Relaxed structures from a DFT study of Mg on Ga's site at the Ga core of the 30° Shockley partial in GaAs (F-43m)

They can include metastable forms and reference structures, such as a clean host or a free molecule. Learned potentials proposed many of the starting structures, and made any amorphous part.

The defect in the perfect supercell (As288Ga287Mg, charge -1), relaxed in r2SCAN:
576
Lattice="20.8284 -19.6372 0 20.8284 19.6372 0 0 0 16.0337" pbc="T T T"
As 20.826 -17.183 0.001
Ga 23.139 -16.365 0.001
As 16.199 -13.906 0.001
As 23.139 -13.911 0.001
Ga 18.513 -13.089 0.001
Ga 25.453 -13.093 0.001
As 11.571 -10.634 0
As 18.512 -10.635 0.001
As 25.451 -10.639 0.002
Ga 13.885 -9.816 0
Ga 20.827 -9.818 0
Ga 27.767 -9.819 -0.001
As 13.885 -7.361 0
As 20.825 -7.364 0
As 27.743 -7.365 0.015
Ga 9.257 -6.543 0
Ga 16.199 -6.544 0
Ga 23.14 -6.546 0
As 9.257 -4.089 0
As 16.2 -4.09 0
As 23.145 -4.092 0
Ga 4.625 -3.272 0
Ga 11.571 -3.27 0
Ga 18.516 -3.273 0
Ga 25.462 -3.277 -0.001
As 4.627 -0.818 0
As 11.571 -0.816 0
As 18.516 -0.819 0
As 25.46 -0.82 0
As 32.391 -0.791 0.015
As 39.342 -0.82 0
Ga 6.941 0.002 0.001
Ga 13.886 0.004 0
Ga 20.831 0 0
Ga 27.777 -0.003 -0.001
Ga 34.713 0.004 -0.001
As 6.942 2.455 0
As 13.886 2.456 0
As 20.831 2.454 0
As 27.773 2.454 0
As 34.714 2.461 0.002
Ga 9.257 3.276 0.001
Ga 16.202 3.274 -0.001
Ga 23.145 3.272 0
Ga 30.086 3.277 0
Ga 37.028 3.276 0.001
As 9.258 5.728 -0.001
As 16.201 5.726 -0.001
As 23.144 5.727 0
As 30.085 5.732 0
Ga 18.513 6.548 0
Ga 25.458 6.546 0
Ga 32.4 6.548 0
Ga 11.573 6.56 -0.001
As 18.513 9.001 -0.001
As 25.458 9 0
Ga 13.905 9.825 0.028
Ga 20.826 9.819 0
Ga 27.77 9.821 0
As 20.83 12.273 -0.001
As 27.772 12.275 0
Ga 16.199 13.071 0.028
Ga 23.141 13.09 -0.001
As 23.141 15.546 0
Ga 18.5 16.357 -0.001
Ga 20.824 19.635 0.001
As 13.928 12.243 0.06
Ga 19.668 -16.365 2.004
As 19.668 -13.91 2.005
As 26.614 -13.909 2.004
Ga 15.042 -13.089 2.005
Ga 21.982 -13.092 2.005
As 15.041 -10.634 2.005
As 21.982 -10.638 2.006
As 28.931 -10.634 2.002
Ga 10.414 -9.816 2.004
Ga 17.355 -9.817 2.005
Ga 24.296 -9.82 2.006
As 10.414 -7.362 2.004
As 17.355 -7.362 2.005
As 24.285 -7.365 2.01
As 31.249 -7.359 1.994
Ga 33.586 -6.567 2.007
Ga 12.727 -6.543 2.004
Ga 19.67 -6.546 2.005
Ga 26.598 -6.548 2.012
As 5.785 -4.09 2.004
As 12.728 -4.089 2.004
As 19.672 -4.092 2.004
As 26.616 -4.092 2.006
As 33.554 -4.099 1.994
Ga 8.098 -3.271 2.004
Ga 15.043 -3.27 2.004
Ga 21.988 -3.274 2.004
Ga 28.938 -3.28 1.995
Ga 35.866 -3.282 1.996
As 1.157 -0.818 2.005
As 8.099 -0.817 2.005
As 15.043 -0.817 2.004
As 21.988 -0.819 2.004
As 28.93 -0.82 2.006
As 35.869 -0.822 2.002
Ga 3.47 0.001 2.005
Ga 10.414 0.002 2.005
Ga 17.359 0 2.003
Ga 24.304 -0.002 2.003
Ga 31.239 0.016 2.012
Ga 38.181 -0.004 2.003
As 3.471 2.455 2.005
As 10.414 2.455 2.005
As 17.359 2.453 2.003
As 24.302 2.453 2.004
As 31.239 2.468 2.01
As 38.184 2.454 2.005
Ga 5.785 3.275 2.004
Ga 12.729 3.276 2.004
Ga 19.673 3.273 2.004
Ga 26.617 3.271 2.004
Ga 33.557 3.276 2.006
As 12.73 5.728 2.003
As 19.673 5.726 2.003
As 26.616 5.727 2.004
As 33.556 5.732 2.006
Ga 15.051 6.532 2.014
Ga 21.987 6.545 2.004
Ga 28.928 6.548 2.005
Ga 8.102 6.55 2.003
As 15.055 8.974 2.018
As 21.987 9 2.003
As 28.928 9.003 2.004
Ga 10.421 9.826 1.996
Ga 17.36 9.817 2.008
Ga 24.3 9.819 2.004
As 17.386 12.271 2.018
As 24.302 12.273 2.003
Ga 19.687 13.088 2.014
Ga 26.614 13.093 2.004
As 19.671 15.545 2.003
Ga 21.982 16.363 2.004
As 20.827 -17.183 4.009
Ga 23.14 -16.364 4.009
As 16.198 -13.91 4.009
As 23.142 -13.909 4.009
Ga 18.511 -13.091 4.009
Ga 25.457 -13.09 4.008
As 11.57 -10.634 4.009
As 18.511 -10.636 4.009
As 25.457 -10.636 4.009
Ga 13.884 -9.816 4.009
Ga 20.826 -9.819 4.01
Ga 27.775 -9.817 4.006
As 13.883 -7.362 4.008
As 20.822 -7.364 4.011
As 27.772 -7.363 4.008
Ga 30.095 -6.551 3.999
Ga 9.258 -6.543 4.008
Ga 16.197 -6.544 4.008
Ga 23.136 -6.546 4.013
As 9.257 -4.089 4.008
As 16.2 -4.09 4.008
As 23.144 -4.091 4.009
As 30.089 -4.094 4.006
As 37.026 -4.094 4.006
Ga 4.627 -3.272 4.009
Ga 11.571 -3.27 4.009
Ga 18.515 -3.274 4.008
Ga 25.461 -3.274 4.008
Ga 32.407 -3.28 3.999
As 4.628 -0.817 4.009
As 11.572 -0.817 4.009
As 18.516 -0.821 4.007
As 25.458 -0.819 4.009
As 32.399 -0.82 4.008
As 39.341 -0.821 4.008
Ga 6.942 0.003 4.009
Ga 13.886 0.002 4.009
Ga 20.831 -0.001 4.008
Ga 27.775 -0.003 4.008
Ga 34.713 -0.004 4.006
As 6.943 2.456 4.009
As 13.887 2.455 4.009
As 20.831 2.453 4.007
As 27.772 2.454 4.009
As 34.713 2.454 4.009
Ga 9.258 3.277 4.008
Ga 16.205 3.265 4.012
Ga 23.146 3.271 4.008
Ga 30.084 3.28 4.013
Ga 37.026 3.271 4.008
As 9.259 5.73 4.008
As 16.208 5.714 4.015
As 23.145 5.726 4.007
As 30.084 5.734 4.011
Ga 18.519 6.543 4.01
Ga 25.459 6.545 4.008
Ga 32.399 6.549 4.01
Ga 11.575 6.551 4.007
As 11.574 9.003 4.006
As 18.521 8.996 4.011
As 25.459 9 4.008
Ga 13.892 9.817 4.008
Ga 20.833 9.816 4.01
Ga 27.771 9.821 4.008
As 13.889 12.271 4.024
As 20.844 12.271 4.015
As 27.773 12.276 4.007
Ga 16.204 13.086 4.008
Ga 23.152 13.091 4.012
As 23.144 15.546 4.009
Ga 18.511 16.359 4.007
Ga 20.825 19.635 4.008
Ga 19.668 -16.365 6.013
As 19.669 -13.91 6.013
As 26.615 -13.908 6.013
Ga 15.041 -13.091 6.013
Ga 21.984 -13.091 6.013
As 15.04 -10.636 6.013
As 21.984 -10.637 6.013
As 28.931 -10.634 6.013
Ga 10.413 -9.815 6.013
Ga 17.354 -9.818 6.013
Ga 24.3 -9.818 6.013
As 10.414 -7.361 6.013
As 17.351 -7.363 6.013
As 24.299 -7.363 6.013
As 31.243 -7.362 6.013
Ga 12.727 -6.543 6.013
Ga 19.665 -6.545 6.013
Ga 26.618 -6.548 6.013
Ga 33.562 -6.55 6.012
As 5.787 -4.089 6.013
As 12.728 -4.089 6.013
As 19.671 -4.091 6.013
As 26.617 -4.092 6.013
As 33.555 -4.092 6.013
Ga 8.1 -3.27 6.013
Ga 15.043 -3.271 6.013
Ga 21.987 -3.273 6.013
Ga 28.936 -3.279 6.013
Ga 35.871 -3.28 6.013
As 1.156 -0.819 6.013
As 8.1 -0.816 6.013
As 15.044 -0.818 6.013
As 21.986 -0.819 6.013
As 28.93 -0.821 6.013
As 35.869 -0.822 6.013
Ga 3.469 0.001 6.013
Ga 10.414 0.004 6.013
Ga 17.361 -0.006 6.013
Ga 24.302 -0.001 6.013
Ga 31.246 -0.004 6.013
Ga 38.182 -0.004 6.013
As 17.363 2.445 6.013
As 3.47 2.455 6.013
As 10.415 2.457 6.013
As 24.301 2.454 6.013
As 31.242 2.455 6.013
As 38.183 2.453 6.013
Ga 5.785 3.275 6.013
Ga 12.731 3.276 6.013
Ga 19.676 3.269 6.013
Ga 26.616 3.272 6.013
Ga 33.556 3.272 6.013
As 12.73 5.728 6.013
As 19.677 5.723 6.013
As 26.615 5.728 6.013
As 33.555 5.728 6.013
Ga 8.102 6.55 6.013
Ga 15.047 6.543 6.013
Ga 21.99 6.543 6.013
Ga 28.926 6.552 6.013
As 15.047 8.995 6.013
As 21.992 8.997 6.013
As 28.927 9.006 6.013
Ga 10.421 9.821 6.013
Ga 17.36 9.816 6.013
Ga 24.304 9.818 6.013
As 17.364 12.271 6.013
As 24.311 12.272 6.013
Ga 19.676 13.089 6.013
Ga 26.62 13.093 6.013
As 19.671 15.545 6.013
Ga 21.984 16.363 6.013
As 20.826 -17.183 8.017
Ga 23.14 -16.364 8.017
As 16.198 -13.909 8.017
As 23.142 -13.909 8.017
Ga 18.511 -13.091 8.017
Ga 25.457 -13.09 8.017
As 11.57 -10.634 8.017
As 18.511 -10.636 8.017
As 25.457 -10.636 8.017
Ga 13.884 -9.816 8.017
Ga 20.826 -9.819 8.016
Ga 27.774 -9.817 8.019
As 13.883 -7.362 8.017
As 20.822 -7.364 8.015
As 27.772 -7.363 8.018
Ga 30.094 -6.551 8.027
Ga 9.258 -6.543 8.018
Ga 16.197 -6.544 8.018
Ga 23.135 -6.546 8.012
As 9.257 -4.089 8.017
As 16.2 -4.09 8.018
As 23.144 -4.091 8.016
As 30.089 -4.094 8.019
As 37.026 -4.094 8.02
Ga 4.627 -3.272 8.017
Ga 11.571 -3.27 8.017
Ga 18.515 -3.274 8.018
Ga 25.461 -3.275 8.017
Ga 32.407 -3.28 8.027
As 4.628 -0.817 8.017
As 11.572 -0.817 8.017
As 18.516 -0.821 8.019
As 25.458 -0.819 8.016
As 32.399 -0.82 8.018
As 39.34 -0.821 8.018
Ga 6.942 0.003 8.017
Ga 13.886 0.002 8.017
Ga 20.831 -0.001 8.018
Ga 27.774 -0.003 8.017
Ga 34.713 -0.004 8.019
As 6.943 2.457 8.017
As 13.887 2.455 8.017
As 20.831 2.453 8.018
As 27.772 2.454 8.016
As 34.713 2.454 8.017
Ga 9.258 3.277 8.017
Ga 16.205 3.265 8.014
Ga 23.146 3.271 8.018
Ga 30.084 3.28 8.013
Ga 37.026 3.272 8.017
As 9.259 5.73 8.018
As 16.208 5.714 8.011
As 23.145 5.726 8.018
As 30.084 5.734 8.015
Ga 18.519 6.543 8.015
Ga 25.459 6.545 8.018
Ga 32.399 6.549 8.016
Ga 11.575 6.551 8.018
As 11.574 9.003 8.02
As 18.521 8.996 8.015
As 25.459 9 8.018
Ga 13.892 9.817 8.017
Ga 20.833 9.816 8.015
Ga 27.771 9.822 8.018
As 13.889 12.271 8
As 20.844 12.271 8.011
As 27.774 12.276 8.019
Ga 16.204 13.086 8.017
Ga 23.152 13.091 8.014
As 23.144 15.546 8.017
Ga 18.51 16.359 8.018
Ga 20.825 19.635 8.017
Ga 19.668 -16.365 10.021
As 19.668 -13.91 10.021
As 26.614 -13.909 10.021
Ga 15.041 -13.089 10.021
Ga 21.982 -13.092 10.021
As 15.041 -10.634 10.021
As 21.981 -10.638 10.02
As 28.931 -10.634 10.023
Ga 10.414 -9.816 10.022
Ga 17.355 -9.817 10.021
Ga 24.296 -9.82 10.02
As 10.414 -7.362 10.022
As 17.355 -7.362 10.021
As 24.285 -7.365 10.015
As 31.249 -7.359 10.032
Ga 33.586 -6.566 10.016
Ga 12.727 -6.543 10.022
Ga 19.669 -6.546 10.021
Ga 26.597 -6.548 10.013
As 5.785 -4.09 10.022
As 12.728 -4.089 10.022
As 19.672 -4.092 10.022
As 26.616 -4.092 10.02
As 33.554 -4.099 10.032
Ga 8.098 -3.271 10.021
Ga 15.043 -3.27 10.022
Ga 21.988 -3.274 10.021
Ga 28.938 -3.28 10.03
Ga 35.866 -3.282 10.029
As 1.157 -0.818 10.021
As 8.099 -0.817 10.021
As 15.043 -0.817 10.022
As 21.988 -0.819 10.022
As 28.93 -0.82 10.02
As 35.869 -0.822 10.023
Ga 3.47 0.001 10.021
Ga 10.414 0.002 10.021
Ga 17.359 0 10.022
Ga 24.304 -0.002 10.022
Ga 31.239 0.016 10.013
Ga 38.181 -0.004 10.023
As 3.471 2.455 10.021
As 10.414 2.455 10.021
As 17.359 2.453 10.023
As 24.302 2.453 10.022
As 31.239 2.469 10.015
As 38.183 2.453 10.021
Ga 5.785 3.275 10.021
Ga 12.729 3.276 10.022
Ga 19.673 3.273 10.022
Ga 26.617 3.272 10.021
Ga 33.557 3.277 10.02
As 12.73 5.728 10.023
As 19.673 5.726 10.022
As 26.616 5.727 10.022
As 33.556 5.732 10.02
Ga 15.051 6.531 10.012
Ga 21.987 6.545 10.022
Ga 28.928 6.549 10.021
Ga 8.101 6.55 10.023
As 15.055 8.973 10.007
As 21.987 8.999 10.022
As 28.928 9.003 10.022
Ga 10.421 9.826 10.029
Ga 17.36 9.817 10.017
Ga 24.3 9.819 10.022
As 17.386 12.271 10.007
As 24.302 12.273 10.023
Ga 19.687 13.089 10.012
Ga 26.614 13.093 10.022
As 19.672 15.545 10.023
Ga 21.982 16.364 10.021
As 20.826 -17.183 12.025
Ga 23.139 -16.365 12.025
As 16.199 -13.906 12.025
As 23.139 -13.911 12.025
Ga 18.513 -13.089 12.025
Ga 25.453 -13.093 12.025
As 11.571 -10.634 12.026
As 18.512 -10.635 12.025
As 25.451 -10.639 12.024
Ga 13.885 -9.816 12.026
Ga 20.827 -9.818 12.025
Ga 27.767 -9.819 12.027
As 13.885 -7.362 12.026
As 20.825 -7.364 12.025
As 27.743 -7.365 12.01
Ga 30.06 -6.566 12.041
Ga 9.257 -6.543 12.026
Ga 16.199 -6.544 12.026
Ga 23.139 -6.547 12.025
As 9.257 -4.089 12.026
As 16.2 -4.09 12.026
As 23.144 -4.092 12.025
As 30.096 -4.099 12.027
As 37.022 -4.099 12.033
Ga 4.625 -3.272 12.026
Ga 11.571 -3.27 12.026
Ga 18.515 -3.273 12.026
Ga 25.462 -3.277 12.026
Ga 32.41 -3.242 12.041
As 4.627 -0.818 12.026
As 11.571 -0.816 12.026
As 18.516 -0.819 12.026
As 25.46 -0.82 12.026
As 32.391 -0.791 12.01
As 39.342 -0.82 12.026
Ga 6.941 0.002 12.025
Ga 13.886 0.004 12.026
Ga 20.831 0 12.026
Ga 27.777 -0.003 12.026
Ga 34.713 0.004 12.027
As 6.942 2.455 12.026
As 13.886 2.457 12.026
As 20.831 2.454 12.026
As 27.773 2.454 12.025
As 34.714 2.461 12.024
Ga 9.257 3.276 12.025
Ga 16.202 3.274 12.027
Ga 23.145 3.272 12.026
Ga 30.086 3.277 12.025
Ga 37.027 3.276 12.025
As 9.258 5.728 12.026
As 16.201 5.726 12.027
As 23.144 5.727 12.026
As 30.085 5.732 12.025
Ga 18.514 6.548 12.025
Ga 25.458 6.546 12.026
Ga 32.4 6.548 12.025
Ga 11.573 6.56 12.026
As 11.577 9.009 12.033
As 18.513 9.001 12.027
As 25.458 9 12.026
Ga 13.905 9.825 11.996
Ga 20.826 9.819 12.025
Ga 27.77 9.821 12.026
As 13.928 12.243 11.963
As 20.83 12.273 12.027
As 27.772 12.275 12.026
Ga 16.2 13.071 11.997
Ga 23.141 13.09 12.027
As 23.141 15.545 12.026
Ga 18.5 16.357 12.027
Ga 20.824 19.635 12.025
Ga 19.674 -16.357 14.03
As 19.672 -13.904 14.03
As 26.603 -13.921 14.03
Ga 15.042 -13.089 14.03
Ga 21.985 -13.089 14.03
As 28.909 -10.662 14.03
As 15.042 -10.634 14.03
As 21.984 -10.635 14.03
Ga 10.414 -9.816 14.03
Ga 17.356 -9.817 14.03
Ga 24.299 -9.818 14.03
Ga 31.208 -9.812 14.029
As 10.414 -7.362 14.03
As 17.355 -7.362 14.03
As 24.294 -7.364 14.029
As 31.16 -7.393 14.03
Ga 12.728 -6.543 14.03
Ga 19.67 -6.546 14.03
Ga 26.611 -6.55 14.03
Mg 33.553 -6.544 14.028
As 5.785 -4.09 14.03
As 12.728 -4.089 14.03
As 19.672 -4.091 14.03
As 26.619 -4.093 14.03
As 33.556 -4.004 14.03
Ga 8.098 -3.27 14.03
Ga 15.043 -3.27 14.03
Ga 21.988 -3.274 14.03
Ga 28.94 -3.281 14.03
Ga 35.853 -3.244 14.03
As 1.153 -0.821 14.03
As 8.099 -0.816 14.03
As 15.043 -0.817 14.03
As 21.988 -0.819 14.03
As 28.932 -0.821 14.03
As 35.888 -0.792 14.03
Ga 3.466 -0.004 14.03
Ga 10.414 0.004 14.03
Ga 17.359 0 14.03
Ga 24.304 -0.002 14.03
Ga 31.246 0.005 14.03
Ga 38.193 0.015 14.03
As 3.465 2.45 14.03
As 10.415 2.457 14.03
As 17.359 2.453 14.03
As 24.302 2.453 14.03
As 31.241 2.461 14.03
As 38.191 2.468 14.03
Ga 5.779 3.266 14.03
Ga 12.729 3.28 14.03
Ga 19.673 3.274 14.03
Ga 26.617 3.272 14.03
Ga 33.557 3.275 14.03
As 12.73 5.732 14.03
As 19.672 5.727 14.03
As 26.615 5.727 14.03
As 33.556 5.731 14.03
Ga 8.087 6.533 14.03
Ga 21.986 6.546 14.03
Ga 28.928 6.549 14.03
Ga 15.043 6.558 14.03
As 15.036 9.006 14.03
As 21.986 9 14.03
As 28.928 9.003 14.03
Ga 17.348 9.824 14.03
Ga 24.299 9.819 14.03
As 17.349 12.277 14.03
As 24.302 12.273 14.03
Ga 19.659 13.086 14.03
Ga 26.614 13.093 14.03
As 19.667 15.543 14.03
Ga 21.978 16.36 14.03
Ga 30.06 -6.566 16.019
As 30.096 -4.099 16.032
As 37.022 -4.1 16.026
Ga 32.41 -3.242 16.019
As 11.577 9.009 16.026
